Relaxed point defects in Si2Se (Cmcm)

Each is one defect in a periodic cell, named by the atoms that it adds and removes. Nearby atoms may have rearranged, and its site needn't be the most stable one. Unless it was free, the lattice is the bulk crystal's, which may come from another functional.

One interstitial Mg atom (MgSe18Si36, charge +2), relaxed in r2SCAN+rVV10:
55
Lattice="0 0 10.8172 -5.8629 -9.7253 0 5.8629 -9.7253 0" pbc="T T T"
Si 0.106 -18.845 0.883
Se -0.066 -13.258 0.885
Si -2.022 -9.106 0.882
Si 1.97 -9.074 0.883
Si -0.072 -7.837 0.884
Si 4.023 -7.849 0.883
Si -3.894 -7.673 0.884
Mg 1.999 -5.78 0.895
Se -2.026 -3.529 0.881
Se 1.706 -3.29 0.882
Se -1.846 -15.996 2.629
Se -0.071 -6.265 2.63
Se 1.96 -15.944 2.681
Si 0.004 -11.816 2.699
Si 3.911 -11.815 2.697
Si -1.93 -10.473 2.725
Si 1.96 -10.49 2.701
Si -0.011 -0.74 2.742
Si -3.904 -11.729 2.819
Si -0.01 -18.71 4.506
Se 0.012 -13.271 4.496
Si -1.958 -8.996 4.498
Si 1.951 -9.03 4.488
Si -3.911 -7.667 4.497
Si 0.016 -7.698 4.527
Si 3.883 -7.69 4.535
Se 1.962 -3.554 4.509
Se -1.956 -3.545 4.495
Se -1.988 -15.91 6.292
Se 1.957 -15.928 6.29
Si -3.907 -11.79 6.291
Si -0.001 -11.803 6.292
Si 3.914 -11.804 6.291
Si -1.944 -10.461 6.291
Si 1.956 -10.474 6.292
Se 0.016 -6.195 6.291
Si -0.009 -0.733 6.291
Si -0.008 -18.71 8.076
Se 0.015 -13.271 8.088
Si -1.957 -8.997 8.084
Si 1.95 -9.03 8.096
Si -3.909 -7.666 8.085
Si 0.017 -7.696 8.053
Si 3.884 -7.691 8.051
Se 1.968 -3.558 8.073
Se -1.953 -3.546 8.088
Si -3.902 -11.732 9.763
Si -0.007 -0.74 9.84
Se 1.965 -15.946 9.903
Si 0.005 -11.818 9.886
Si 3.913 -11.814 9.884
Si -1.929 -10.474 9.858
Si 1.961 -10.492 9.882
Se -1.852 -15.998 9.955
Se -0.063 -6.268 9.955

One interstitial Mg atom (MgSe18Si36), relaxed in r2SCAN+rVV10:
55
Lattice="0 0 10.8172 -5.8629 -9.7253 0 5.8629 -9.7253 0" pbc="T T T"
Si 0.032 -18.828 0.877
Se 0.162 -13.252 0.872
Se -3.539 -13.011 0.869
Si -2.084 -9.12 0.878
Si 1.915 -9.079 0.879
Si -0.138 -7.849 0.897
Si 3.94 -7.822 0.904
Si -3.955 -7.674 0.902
Mg 1.825 -5.734 0.916
Se -1.826 -3.532 0.873
Se -1.974 -15.959 2.638
Se -0.168 -6.257 2.643
Se 1.884 -15.934 2.7
Si 0.012 -11.806 2.689
Si 3.912 -11.807 2.688
Si -1.94 -10.454 2.74
Si 1.954 -10.475 2.701
Si -0.023 -0.739 2.719
Si -3.906 -11.722 2.809
Si -0.015 -18.737 4.503
Se 0.043 -13.283 4.482
Si -1.959 -8.996 4.512
Si 1.94 -9.03 4.492
Si -3.927 -7.688 4.503
Si 3.874 -7.706 4.549
Se -1.914 -3.568 4.474
Se 2.011 -3.596 4.469
Si 0.001 -7.698 4.561
Se -1.995 -15.923 6.311
Se 1.924 -15.938 6.298
Si -3.902 -11.812 6.258
Si 0.002 -11.797 6.276
Si 3.915 -11.803 6.265
Si -1.953 -10.458 6.294
Si 1.958 -10.467 6.289
Se -0.001 -6.174 6.311
Si 0.004 -0.743 6.288
Si 0.005 -18.746 8.078
Se 0.012 -13.275 8.075
Si -1.939 -8.997 8.075
Si 1.964 -9.037 8.087
Si -3.911 -7.688 8.096
Si 0.028 -7.698 8.07
Si 3.901 -7.714 8.079
Se -1.945 -3.555 8.067
Se 1.968 -3.573 8.063
Si -3.901 -11.726 9.739
Si -1.932 -10.463 9.842
Se 1.898 -15.947 9.91
Si 0.018 -11.805 9.873
Si 3.916 -11.812 9.863
Si 1.965 -10.481 9.879
Si -0.016 -0.749 9.862
Se -1.96 -15.967 9.984
Se -0.147 -6.238 9.989

One interstitial Mg atom (MgSe18Si36, charge +1, atomic moments summing to 0.3 μB), loosely relaxed in r2SCAN+rVV10:
55
Lattice="0 0 10.8172 -5.8629 -9.7253 0 5.8629 -9.7253 0" pbc="T T T"
Si -0.005 -18.707 0.897
Mg -1.719 -14.245 0.933
Se 0.435 -13.045 0.891
Si -1.988 -8.958 0.901
Si 1.863 -9.028 0.897
Si 3.829 -7.786 0.903
Si -3.945 -7.626 0.895
Si -0.049 -7.625 0.9
Se -1.87 -3.457 0.894
Se 1.838 -3.412 0.898
Se 1.877 -15.9 2.702
Si 3.93 -11.74 2.718
Si -1.946 -10.39 2.704
Si 1.997 -10.377 2.748
Se 3.645 -6.307 2.696
Se -0.109 -6.171 2.704
Si -0.007 -0.657 2.723
Si -3.911 -11.686 2.775
Si 0.045 -11.662 2.805
Si 0.037 -18.681 4.528
Se 0.005 -13.234 4.491
Si -1.939 -8.96 4.518
Si 1.966 -8.941 4.544
Si -3.889 -7.623 4.522
Si 0.005 -7.621 4.515
Se -1.942 -3.487 4.503
Se 1.967 -3.508 4.49
Si 3.94 -7.672 4.638
Se 1.985 -15.884 6.32
Se -1.916 -15.827 6.321
Si -3.901 -11.758 6.291
Si -0.01 -11.755 6.3
Si 3.912 -11.74 6.3
Si -1.958 -10.418 6.305
Si 1.944 -10.427 6.306
Se 0.003 -6.158 6.314
Si 0.013 -0.699 6.303
Si 3.958 -7.672 8.011
Si 0.05 -18.689 8.083
Se -0.008 -13.222 8.11
Si -1.929 -8.967 8.096
Si 1.979 -8.943 8.069
Si -3.88 -7.626 8.115
Si 0.015 -7.623 8.112
Se -1.949 -3.48 8.102
Se 1.95 -3.495 8.107
Si -3.902 -11.687 9.828
Si 0.049 -11.658 9.799
Se 1.882 -15.881 9.917
Si 3.935 -11.737 9.889
Si -1.939 -10.391 9.915
Si 2.002 -10.379 9.866
Se 3.659 -6.279 9.949
Se -0.103 -6.166 9.918
Si 0.001 -0.66 9.892
